Relaxed surfaces of HgMg3Se4 (Pm-3m)

Miller indices refer to the conventional cell with roughly a = 5.5 Å. A slab's termination, or an adsorbate's site, needn't be the most stable one. Unless it was free, the lattice is the bulk crystal's, which may come from another functional.

A (100) slab (3 Hg, 9 Mg and 12 Se atoms), relaxed in r2SCAN+rVV10 with the first 8 atoms held:
24
Lattice="5.543 0 0 0 5.543 0 0 0 28.1775" pbc="T T F"
Hg 0 0 12.703
Se 2.772 0 12.703
Se 0 2.772 12.703
Mg 2.772 2.772 12.703
Se 0 0 15.475
Mg 2.772 0 15.475
Mg 0 2.772 15.475
Se 2.772 2.772 15.475
Hg 0 0 7.078
Se 2.772 0 7.088
Se 0 2.772 7.088
Mg 2.772 2.772 7.367
Se 0 0 9.937
Mg 2.772 0 9.862
Mg 0 2.772 9.862
Se 2.772 2.772 9.98
Se 2.772 0 18.198
Se 0 2.772 18.198
Mg 2.772 2.772 18.25
Hg 0 0 18.42
Mg 2.772 0 20.832
Mg 0 2.772 20.832
Se 2.772 2.772 20.98
Se 0 0 21.284

A (211) slab (5 Hg, 15 Mg and 20 Se atoms), relaxed in r2SCAN+rVV10:
40
Lattice="7.839 0 0 0 9.6008 0 0 0 25.6346" pbc="T T F"
Se 1.966 4.761 7.094
Mg 5.888 9.286 7.795
Hg 0.057 3.379 7.889
Se 4.045 7.691 8.135
Se 5.808 2.099 8.534
Mg 3.502 3.338 8.536
Se 0.052 8.041 8.457
Mg 1.947 6.374 9.253
Se 1.947 1.622 9.595
Mg 5.974 6.57 9.602
Hg 3.812 9.479 10.306
Se 7.788 4.806 10.596
Se 3.992 4.852 10.582
Mg 0.217 9.45 10.665
Mg 5.869 3.211 11.697
Se 2.02 7.93 11.749
Se 5.811 8.177 11.676
Mg 2.026 3.19 11.759
Se 4.014 1.6 12.817
Se 7.787 1.6 12.817
Mg 3.949 6.401 12.817
Hg 7.79 6.401 12.817
Mg 2.026 0.01 13.876
Se 2.02 4.871 13.886
Mg 5.869 9.59 13.938
Se 5.811 4.624 13.958
Mg 0.217 3.351 14.969
Se 7.788 7.995 15.039
Se 3.992 7.949 15.053
Hg 3.812 3.322 15.328
Se 1.947 1.578 16.039
Mg 5.974 6.231 16.032
Mg 1.947 6.427 16.381
Se 5.808 1.101 17.1
Mg 3.502 9.463 17.099
Se 0.052 4.76 17.178
Se 4.045 5.11 17.5
Hg 0.057 9.422 17.746
Mg 5.888 3.515 17.839
Se 1.966 8.04 18.54

A (310) slab (6 Hg, 18 Mg and 24 Se atoms), relaxed in r2SCAN+rVV10 with the first 20 atoms held:
48
Lattice="5.543 0 0 0 17.5285 0 0 0 26.59" pbc="T T F"
Mg 0 5.259 11.542
Se 2.772 5.259 11.542
Hg 0 14.023 11.542
Se 2.772 14.023 11.542
Se 0 2.629 12.419
Mg 2.772 2.629 12.419
Se 0 11.394 12.419
Mg 2.772 11.394 12.419
Mg 0 0 13.295
Se 2.772 0 13.295
Hg 0 8.764 13.295
Se 2.772 8.764 13.295
Se 0 6.135 14.171
Mg 2.772 6.135 14.171
Se 0 14.899 14.171
Mg 2.772 14.899 14.171
Hg 0 3.506 15.048
Se 2.772 3.506 15.048
Mg 0 12.27 15.048
Se 2.772 12.27 15.048
Se 0 0.536 7.096
Mg 2.772 0.454 7.545
Se 2.772 15.518 8.122
Mg 0 15.648 8.288
Se 0 12.953 8.718
Mg 2.772 13.015 9.108
Hg 0 1.68 9.612
Se 2.772 1.745 9.776
Se 2.772 10.442 9.832
Mg 0 10.516 9.942
Se 0 7.779 10.481
Mg 2.772 16.647 10.641
Mg 2.772 7.882 10.828
Se 0 16.625 10.767
Mg 2.772 0.863 15.729
Se 0 9.756 15.86
Se 0 0.934 15.97
Mg 2.772 9.708 15.966
Se 2.772 7.094 16.728
Mg 0 7.317 16.741
Hg 0 15.821 16.873
Se 2.772 15.836 16.865
Mg 2.772 13.207 17.469
Se 0 13.14 17.75
Hg 0 10.553 18.642
Se 2.772 10.749 18.637
Mg 2.772 8.212 18.998
Se 0 7.93 19.356

A (210) slab (5 Hg, 15 Mg and 20 Se atoms), relaxed in r2SCAN+rVV10 with the first 16 atoms held:
40
Lattice="5.543 0 0 0 12.3945 0 0 0 27.954" pbc="T T F"
Hg 0 2.479 12.118
Se 2.772 2.479 12.118
Se 0 8.676 12.118
Mg 2.772 8.676 12.118
Se 0 0 13.357
Mg 2.772 0 13.357
Mg 0 6.197 13.357
Se 2.772 6.197 13.357
Se 0 3.718 14.597
Mg 2.772 3.718 14.597
Hg 0 9.916 14.597
Se 2.772 9.916 14.597
Mg 0 1.239 15.836
Se 2.772 1.239 15.836
Se 0 7.437 15.836
Mg 2.772 7.437 15.836
Se 2.772 12.237 7.229
Hg 0 12.3 7.185
Se 0 9.694 8.416
Mg 2.772 9.94 8.592
Hg 0 7.34 9.57
Se 2.772 7.376 9.594
Mg 2.772 0.928 9.66
Se 0 1.18 9.698
Se 0 5.008 10.814
Mg 0 11.097 10.817
Mg 2.772 5.09 11.037
Se 2.772 11.086 11
Mg 2.772 11.039 16.931
Se 2.772 5.034 16.952
Hg 0 5.012 17.252
Se 0 11.233 17.252
Mg 0 8.718 18.114
Se 0 2.426 18.332
Mg 2.772 2.764 18.252
Se 2.772 8.712 18.271
Mg 2.772 6.258 19.376
Se 0 6.586 19.77
Mg 0 4.084 20.305
Se 2.772 3.918 20.616
